Relaxed structures from a DFT study of Al on Ge's site at the 30° Shockley partial in Ge (Fd-3m)

They can include metastable forms and reference structures, such as a clean host or a free molecule. Learned potentials proposed many of the starting structures, and made any amorphous part.

The defect in the dipole's cell (AlGe575), relaxed in r2SCAN:
576
Lattice="21.4749 -19.7064 0.976 20.3655 19.7064 -0.8394 0 0 16.0607" pbc="T T T"
Ge 12.514 9.415 -0.336
Ge 28.771 10.253 -0.283
Ge 17.222 6.145 -0.165
Ge 26.493 6.962 -0.193
Ge 19.522 9.418 -0.152
Ge 26.47 9.413 -0.202
Ge 14.851 10.236 -0.216
Ge 14.874 12.708 -0.197
Ge 21.943 2.86 -0.056
Ge 17.278 3.685 -0.096
Ge 24.246 3.684 -0.084
Ge 24.187 6.14 -0.14
Ge 19.544 6.958 -0.137
Ge 21.843 10.233 -0.15
Ge 21.85 12.693 -0.118
Ge 17.216 13.515 -0.126
Ge 24.166 13.514 -0.147
Ge 24.205 15.972 -0.078
Ge 17.291 15.977 -0.039
Ge 19.626 16.807 -0.02
Ge 19.747 -0.417 0.085
Ge 15.199 0.404 0.072
Ge 22.047 0.403 0.061
Ge 12.933 -0.429 0.152
Ge 12.969 -2.901 0.285
Ge 26.882 -2.866 0.268
Ge 29.335 -6.941 0.419
Ge 10.747 -6.302 0.458
Ge 31.671 -6.082 0.516
Ge 10.74 -3.895 0.456
Ge 31.651 -3.58 0.455
Ge 8.409 -7.022 0.581
Ge 6.141 -2.894 0.698
Ge 34.035 -2.84 0.871
Ge 6.203 -0.409 0.875
Ge 3.946 0.43 0.976
Ge 41.295 -0.426 1.113
Ge 39.01 0.416 1.176
Ge 4.233 2.888 1.204
Ge 34.265 -0.391 1.347
Ge 6.602 3.69 1.28
Ge 6.649 6.158 1.369
Ge 34.563 3.768 1.499
Ge 34.585 6.206 1.543
Ge 8.998 6.944 1.579
Ge 11.348 10.272 1.639
Ge 32.258 2.996 1.718
Ge 13.711 6.134 1.747
Ge 29.958 7.01 1.671
Ge 29.943 9.449 1.693
Ge 9.599 -0.653 1.791
Ge 11.434 2.81 1.752
Ge 13.755 3.668 1.832
Ge 27.664 6.159 1.804
Ge 16.039 6.958 1.827
Ge 16.026 9.423 1.805
Ge 25.312 10.228 1.814
Ge 25.312 12.679 1.84
Ge 18.457 2.862 1.936
Ge 25.418 2.867 1.925
Ge 20.77 3.679 1.94
Ge 27.71 3.705 1.86
Ge 20.711 6.137 1.88
Ge 23.024 6.954 1.868
Ge 23 9.41 1.854
Ge 18.356 10.236 1.853
Ge 18.371 12.699 1.885
Ge 20.698 13.517 1.9
Ge 30.092 -0.396 2.013
Ge 25.555 0.409 2.016
Ge 20.757 15.977 1.98
Ge 23.077 16.807 1.955
Ge 16.286 -0.421 2.132
Ge 23.254 -0.416 2.06
Ge 11.748 0.383 2.133
Ge 18.586 0.407 2.09
Ge 18.766 -16.817 2.198
Ge 21.087 -15.986 2.174
Ge 21.066 -3.689 2.211
Ge 16.421 -2.878 2.224
Ge 23.377 -2.872 2.216
Ge 21.141 -13.526 2.252
Ge 16.527 -12.688 2.31
Ge 23.467 -12.707 2.266
Ge 16.527 -10.237 2.335
Ge 23.485 -10.244 2.298
Ge 18.839 -9.42 2.295
Ge 25.814 -9.429 2.344
Ge 18.816 -6.964 2.281
Ge 25.804 -6.964 2.323
Ge 14.173 -6.166 2.347
Ge 21.129 -6.146 2.27
Ge 14.128 -3.711 2.291
Ge 28.088 -3.677 2.317
Ge 28.134 -6.144 2.401
Ge 9.582 -3.009 2.43
Ge 30.413 -2.824 2.401
Ge 32.242 0.639 2.357
Ge 30.494 -10.275 2.509
Ge 11.896 -9.461 2.457
Ge 11.882 -7.022 2.479
Ge 32.839 -6.947 2.564
Ge 7.254 -6.217 2.608
Ge 7.277 -3.778 2.651
Ge 35.189 -6.164 2.78
Ge 7.578 0.377 2.799
Ge 35.233 -3.695 2.867
Ge 37.605 -2.899 2.946
Ge 2.832 -0.426 2.977
Ge 0.547 0.417 3.041
Ge 37.893 -0.44 3.175
Ge 35.633 0.395 3.276
Ge 7.801 2.825 3.27
Ge 35.698 2.882 3.453
Ge 10.175 6.083 3.623
Ge 33.43 7.011 3.57
Ge 10.172 3.586 3.684
Ge 31.1 3.883 3.693
Ge 31.092 6.29 3.691
Ge 12.511 6.939 3.725
Ge 12.512 9.426 3.679
Ge 28.788 10.236 3.732
Ge 26.503 6.972 3.819
Ge 26.476 9.422 3.812
Ge 14.85 10.242 3.801
Ge 14.868 12.715 3.83
Ge 14.95 2.85 3.882
Ge 28.869 2.89 3.863
Ge 17.271 3.678 3.922
Ge 24.253 3.683 3.93
Ge 17.216 6.139 3.852
Ge 24.198 6.14 3.873
Ge 19.539 6.954 3.879
Ge 19.523 9.415 3.862
Ge 21.843 10.234 3.865
Ge 21.858 12.694 3.895
Ge 17.209 13.518 3.896
Ge 24.177 13.514 3.865
Ge 24.229 15.974 3.932
Ge 28.909 0.417 3.995
Ge 21.949 2.863 3.958
Ge 17.263 15.981 3.984
Ge 19.602 16.806 3.999
Ge 19.794 -0.413 4.087
Ge 26.642 -0.415 4.077
Ge 15.075 0.398 4.121
Ge 22.093 0.407 4.064
Ge 22.221 -16.817 4.176
Ge 17.634 -15.982 4.229
Ge 24.56 -15.986 4.196
Ge 17.592 -3.695 4.233
Ge 24.562 -3.693 4.245
Ge 19.893 -2.871 4.205
Ge 12.766 -0.456 4.231
Ge 17.673 -13.524 4.298
Ge 24.622 -13.523 4.277
Ge 19.988 -12.702 4.268
Ge 26.961 -12.711 4.342
Ge 19.997 -10.242 4.3
Ge 22.317 -9.425 4.302
Ge 15.346 -6.972 4.343
Ge 22.297 -6.966 4.287
Ge 17.653 -6.151 4.29
Ge 24.619 -6.153 4.315
Ge 12.971 -2.904 4.308
Ge 26.879 -2.865 4.286
Ge 13.068 -10.264 4.433
Ge 26.989 -10.241 4.367
Ge 15.368 -9.423 4.352
Ge 29.337 -6.943 4.439
Ge 29.329 -9.428 4.489
Ge 10.7 -6.173 4.483
Ge 31.677 -6.094 4.538
Ge 10.682 -3.71 4.489
Ge 31.683 -3.599 4.472
Ge 8.406 -7.022 4.598
Ge 6.187 -2.925 4.704
Ge 6.401 -0.458 4.82
Ge 34.075 -2.862 4.88
Ge 4.1 0.409 4.939
Ge 32.309 0.633 4.926
Ge 41.226 -0.427 5.172
Ge 38.938 0.412 5.25
Ge 4.256 2.879 5.208
Ge 34.447 -0.427 5.26
Ge 6.616 3.682 5.276
Ge 6.659 6.152 5.373
Ge 34.585 3.773 5.481
Ge 32.29 2.985 5.601
Ge 34.593 6.21 5.552
Ge 9.003 6.942 5.59
Ge 29.954 7.015 5.739
Ge 29.942 9.452 5.736
Ge 11.346 10.274 5.658
Ge 11.402 2.793 5.782
Ge 13.738 3.649 5.849
Ge 13.701 6.119 5.763
Ge 27.659 6.161 5.823
Ge 16.031 6.95 5.842
Ge 16.024 9.417 5.819
Ge 25.31 10.225 5.831
Ge 30.262 -0.37 5.926
Ge 18.462 2.863 5.949
Ge 25.413 2.867 5.947
Ge 27.704 3.709 5.865
Ge 20.713 6.138 5.892
Ge 23.026 6.954 5.88
Ge 22.999 9.409 5.869
Ge 18.355 10.23 5.866
Ge 18.376 12.693 5.897
Ge 25.306 12.675 5.863
Ge 20.703 13.515 5.91
Ge 20.773 3.681 5.953
Ge 20.765 15.975 5.982
Ge 23.088 16.808 5.957
Ge 16.325 -0.422 6.099
Ge 23.225 -0.417 6.106
Ge 18.615 0.408 6.073
Ge 25.516 0.41 6.082
Ge 18.753 -16.819 6.223
Ge 21.077 -15.985 6.197
Ge 21.064 -3.69 6.225
Ge 16.426 -2.879 6.232
Ge 23.373 -2.873 6.229
Ge 21.136 -13.524 6.271
Ge 16.532 -12.685 6.319
Ge 23.462 -12.701 6.285
Ge 16.529 -10.234 6.35
Ge 23.486 -10.238 6.315
Ge 18.84 -9.419 6.312
Ge 18.814 -6.964 6.301
Ge 25.812 -6.955 6.339
Ge 21.127 -6.148 6.289
Ge 14.134 -3.714 6.312
Ge 28.106 -3.657 6.331
Ge 11.574 0.357 6.255
Ge 11.897 -9.464 6.444
Ge 25.817 -9.423 6.363
Ge 11.886 -7.027 6.442
Ge 14.179 -6.169 6.355
Ge 28.145 -6.131 6.418
Ge 30.445 -2.807 6.398
Ge 30.495 -10.277 6.526
Ge 32.832 -6.943 6.599
Ge 7.246 -6.223 6.63
Ge 9.549 -2.999 6.58
Ge 7.255 -3.786 6.701
Ge 35.18 -6.159 6.81
Ge 35.216 -3.688 6.918
Ge 2.9 -0.424 6.932
Ge 7.392 0.415 6.923
Ge 37.58 -2.89 6.976
Ge 0.613 0.417 7.009
Ge 37.739 -0.419 7.243
Ge 9.529 -0.647 7.255
Ge 7.764 2.847 7.304
Ge 35.434 0.443 7.366
Ge 35.653 2.91 7.479
Ge 10.166 6.085 7.643
Ge 33.433 7.011 7.582
Ge 10.153 3.592 7.706
Ge 31.158 3.696 7.694
Ge 31.14 6.16 7.698
Ge 12.507 6.932 7.737
Ge 12.515 9.413 7.688
Ge 28.771 10.253 7.748
Ge 26.493 6.962 7.838
Ge 26.47 9.413 7.829
Ge 14.851 10.237 7.814
Ge 14.873 12.709 7.846
Ge 29.071 0.456 7.947
Ge 14.963 2.852 7.894
Ge 28.865 2.898 7.866
Ge 17.278 3.685 7.935
Ge 24.246 3.685 7.947
Ge 17.222 6.145 7.866
Ge 24.187 6.14 7.891
Ge 19.544 6.958 7.893
Ge 19.522 9.418 7.879
Ge 21.843 10.233 7.881
Ge 21.85 12.693 7.913
Ge 17.216 13.515 7.903
Ge 24.166 13.514 7.883
Ge 21.942 2.86 7.975
Ge 17.287 15.978 7.984
Ge 24.205 15.972 7.952
Ge 19.624 16.807 8.003
Ge 19.747 -0.416 8.116
Ge 26.767 -0.412 8.057
Ge 15.199 0.403 8.102
Ge 22.047 0.403 8.093
Ge 22.236 -16.817 8.182
Ge 17.612 -15.986 8.25
Ge 24.573 -15.988 8.199
Ge 19.89 -2.872 8.222
Ge 12.933 -0.429 8.183
Ge 17.662 -13.525 8.316
Ge 24.629 -13.526 8.285
Ge 19.981 -12.704 8.286
Ge 19.997 -10.244 8.316
Ge 22.317 -9.424 8.319
Ge 22.304 -6.963 8.302
Ge 17.642 -6.15 8.307
Ge 24.627 -6.147 8.331
Ge 17.587 -3.693 8.25
Ge 24.564 -3.686 8.252
Ge 12.969 -2.901 8.317
Ge 26.883 -2.867 8.297
Ge 26.968 -12.72 8.352
Ge 13.051 -10.247 8.449
Ge 26.991 -10.247 8.381
Ge 15.363 -9.429 8.369
Ge 15.335 -6.977 8.361
Ge 29.328 -9.428 8.505
Ge 29.333 -6.943 8.461
Ge 10.747 -6.302 8.489
Ge 10.74 -3.895 8.488
Ge 31.643 -3.58 8.506
Ge 8.409 -7.022 8.612
Ge 31.668 -6.083 8.571
Ge 6.141 -2.894 8.729
Ge 34.031 -2.846 8.93
Ge 6.203 -0.409 8.905
Ge 3.946 0.429 9.005
Ge 41.294 -0.427 9.14
Ge 39.008 0.415 9.207
Ge 4.233 2.887 9.235
Ge 6.601 3.689 9.31
Ge 34.259 -0.394 9.389
Ge 6.649 6.156 9.399
Ge 34.56 3.767 9.529
Ge 34.584 6.206 9.572
Ge 8.997 6.942 9.609
Ge 29.959 7.009 9.703
Ge 29.943 9.448 9.724
Ge 11.353 10.26 9.662
Ge 9.599 -0.653 9.822
Ge 11.433 2.811 9.782
Ge 32.258 2.988 9.753
Ge 13.71 6.135 9.776
Ge 27.666 6.154 9.833
Ge 16.025 9.424 9.836
Ge 25.312 10.227 9.846
Ge 13.754 3.67 9.861
Ge 27.713 3.7 9.889
Ge 20.711 6.137 9.911
Ge 16.038 6.959 9.857
Ge 23.025 6.954 9.899
Ge 23 9.41 9.885
Ge 18.354 10.237 9.882
Ge 18.371 12.701 9.916
Ge 25.312 12.678 9.871
Ge 20.697 13.517 9.929
Ge 30.081 -0.398 10.029
Ge 25.558 0.408 10.048
Ge 18.458 2.862 9.967
Ge 25.419 2.865 9.954
Ge 20.771 3.679 9.971
Ge 20.753 15.977 10.007
Ge 23.075 16.807 9.984
Ge 23.257 -0.417 10.089
Ge 18.587 0.407 10.121
Ge 18.765 -16.817 10.228
Ge 21.086 -15.986 10.204
Ge 21.071 -3.688 10.239
Ge 23.385 -2.873 10.243
Ge 16.287 -0.42 10.164
Ge 11.748 0.384 10.163
Ge 21.141 -13.526 10.282
Ge 16.526 -12.689 10.34
Ge 23.466 -12.707 10.296
Ge 23.486 -10.243 10.329
Ge 18.839 -9.42 10.326
Ge 18.817 -6.964 10.312
Ge 21.13 -6.146 10.301
Ge 14.129 -3.711 10.322
Ge 28.096 -3.665 10.332
Ge 16.422 -2.877 10.256
Ge 16.528 -10.237 10.365
Ge 25.814 -9.428 10.376
Ge 25.811 -6.961 10.356
Ge 14.174 -6.166 10.378
Ge 28.139 -6.136 10.443
Ge 30.401 -2.801 10.448
Ge 32.233 0.631 10.396
Ge 30.494 -10.279 10.543
Ge 11.896 -9.461 10.487
Ge 11.882 -7.022 10.509
Ge 9.581 -3.009 10.461
Ge 32.834 -6.969 10.618
Ge 7.254 -6.217 10.639
Ge 7.276 -3.778 10.682
Ge 35.181 -6.159 10.815
Ge 7.577 0.377 10.83
Ge 35.244 -3.687 10.933
Ge 37.611 -2.9 10.969
Ge 2.83 -0.426 11.006
Ge 0.545 0.415 11.07
Ge 37.892 -0.441 11.205
Ge 35.636 0.405 11.309
Ge 7.8 2.825 11.3
Ge 35.7 2.887 11.481
Ge 33.43 7.01 11.6
Ge 10.171 3.586 11.715
Ge 31.101 3.88 11.725
Ge 10.175 6.082 11.654
Ge 31.093 6.287 11.722
Ge 12.512 9.422 11.709
Ge 12.511 6.939 11.755
Ge 26.505 6.967 11.85
Ge 26.476 9.419 11.842
Ge 14.848 10.243 11.831
Ge 28.788 10.236 11.762
Ge 14.948 2.853 11.913
Ge 28.871 2.885 11.895
Ge 17.215 6.139 11.882
Ge 24.199 6.139 11.904
Ge 19.538 6.955 11.909
Ge 19.521 9.416 11.892
Ge 21.842 10.234 11.895
Ge 14.866 12.716 11.86
Ge 21.857 12.695 11.925
Ge 17.207 13.519 11.927
Ge 24.176 13.514 11.896
Ge 28.916 0.415 12.026
Ge 21.951 2.862 11.988
Ge 17.271 3.678 11.953
Ge 24.255 3.682 11.96
Ge 17.266 15.983 12.013
Ge 24.226 15.975 11.962
Ge 19.603 16.806 12.029
Ge 19.796 -0.414 12.118
Ge 26.649 -0.417 12.108
Ge 22.096 0.405 12.094
Ge 22.219 -16.819 12.205
Ge 24.557 -15.989 12.226
Ge 19.899 -2.871 12.235
Ge 15.074 0.4 12.151
Ge 17.635 -15.979 12.259
Ge 17.674 -13.522 12.328
Ge 24.62 -13.528 12.308
Ge 19.989 -12.701 12.299
Ge 19.998 -10.242 12.33
Ge 22.318 -9.425 12.333
Ge 22.3 -6.965 12.318
Ge 17.653 -6.15 12.32
Ge 24.622 -6.152 12.346
Ge 17.596 -3.695 12.263
Ge 24.57 -3.692 12.275
Ge 12.971 -2.903 12.338
Ge 26.888 -2.868 12.313
Ge 12.766 -0.455 12.261
Ge 26.957 -12.717 12.372
Ge 26.986 -10.249 12.397
Ge 15.369 -9.423 12.383
Ge 15.347 -6.972 12.373
Ge 13.069 -10.265 12.464
Ge 29.319 -9.433 12.519
Ge 29.359 -6.956 12.47
Ge 10.7 -6.173 12.514
Ge 10.682 -3.71 12.52
Al 31.7 -3.59 12.487
Ge 8.406 -7.022 12.629
Ge 31.679 -6.081 12.569
Ge 6.184 -2.924 12.734
Ge 34.068 -2.849 12.935
Ge 6.4 -0.458 12.851
Ge 4.098 0.408 12.97
Ge 32.314 0.616 12.97
Ge 41.226 -0.428 13.202
Ge 4.255 2.878 13.238
Ge 34.469 -0.428 13.292
Ge 38.938 0.412 13.279
Ge 6.615 3.681 13.306
Ge 6.658 6.151 13.403
Ge 34.584 3.772 13.511
Ge 32.291 2.974 13.63
Ge 34.593 6.209 13.582
Ge 9.002 6.942 13.621
Ge 11.35 10.268 13.694
Ge 11.402 2.793 13.812
Ge 13.699 6.123 13.796
Ge 29.954 7.015 13.769
Ge 16.023 9.417 13.848
Ge 29.943 9.452 13.766
Ge 13.736 3.651 13.881
Ge 27.707 3.704 13.898
Ge 20.714 6.138 13.922
Ge 27.66 6.157 13.855
Ge 16.031 6.95 13.873
Ge 23.027 6.954 13.909
Ge 22.999 9.409 13.898
Ge 18.354 10.231 13.896
Ge 25.31 10.224 13.861
Ge 18.376 12.694 13.926
Ge 25.306 12.674 13.892
Ge 20.702 13.515 13.941
Ge 30.257 -0.387 13.966
Ge 18.462 2.863 13.979
Ge 25.415 2.866 13.979
Ge 20.774 3.68 13.983
Ge 20.762 15.976 14.015
Ge 23.086 16.808 13.989
Ge 16.325 -0.422 14.129
Ge 23.229 -0.418 14.138
Ge 18.615 0.408 14.103
Ge 25.52 0.409 14.111
Ge 21.077 -15.985 14.227
Ge 18.753 -16.819 14.253
Ge 21.136 -13.525 14.301
Ge 16.532 -12.685 14.349
Ge 23.461 -12.702 14.315
Ge 23.486 -10.239 14.345
Ge 18.84 -9.419 14.343
Ge 18.815 -6.963 14.331
Ge 21.128 -6.147 14.318
Ge 14.135 -3.714 14.342
Ge 21.069 -3.69 14.257
Ge 16.427 -2.878 14.262
Ge 23.38 -2.874 14.26
Ge 11.574 0.358 14.285
Ge 16.529 -10.234 14.38
Ge 25.816 -9.423 14.391
Ge 25.817 -6.955 14.368
Ge 14.179 -6.169 14.385
Ge 28.148 -6.126 14.436
Ge 28.109 -3.649 14.371
Ge 30.439 -2.822 14.415
Ge 11.897 -9.465 14.475
Ge 11.886 -7.027 14.472
Ge 30.496 -10.279 14.553
Ge 32.829 -6.96 14.604
Ge 9.548 -2.999 14.61
Ge 7.246 -6.223 14.66
Ge 7.253 -3.786 14.731
Ge 35.172 -6.154 14.836
Ge 35.242 -3.678 14.928
Ge 37.594 -2.891 15.016
Ge 2.9 -0.424 14.963
Ge 0.612 0.417 15.04
Ge 7.391 0.415 14.954
Ge 9.528 -0.646 15.285
Ge 37.743 -0.419 15.276
Ge 7.764 2.847 15.334
Ge 35.443 0.455 15.39
Ge 35.658 2.918 15.51
Ge 33.433 7.01 15.613
Ge 10.153 3.592 15.738
Ge 31.157 3.697 15.719
Ge 10.166 6.085 15.673
Ge 31.14 6.16 15.728
Ge 12.506 6.934 15.775
Ge 14.963 2.853 15.925
Ge 28.865 2.897 15.906
Ge 29.075 0.452 15.977
Ge 26.769 -0.411 16.091
Ge 22.236 -16.817 16.213
Ge 24.572 -15.988 16.23
Ge 17.615 -15.982 16.28
Ge 17.664 -13.523 16.346
Ge 24.629 -13.526 16.315
Ge 19.982 -12.703 16.317
Ge 19.998 -10.243 16.346
Ge 22.318 -9.424 16.349
Ge 22.304 -6.963 16.332
Ge 17.642 -6.15 16.337
Ge 17.587 -3.693 16.28
Ge 24.563 -3.686 16.293
Ge 19.891 -2.873 16.252
Ge 26.968 -12.719 16.381
Ge 26.992 -10.246 16.409
Ge 15.363 -9.429 16.399
Ge 15.335 -6.978 16.391
Ge 24.626 -6.148 16.357
Ge 13.052 -10.248 16.479
Ge 29.329 -9.427 16.531
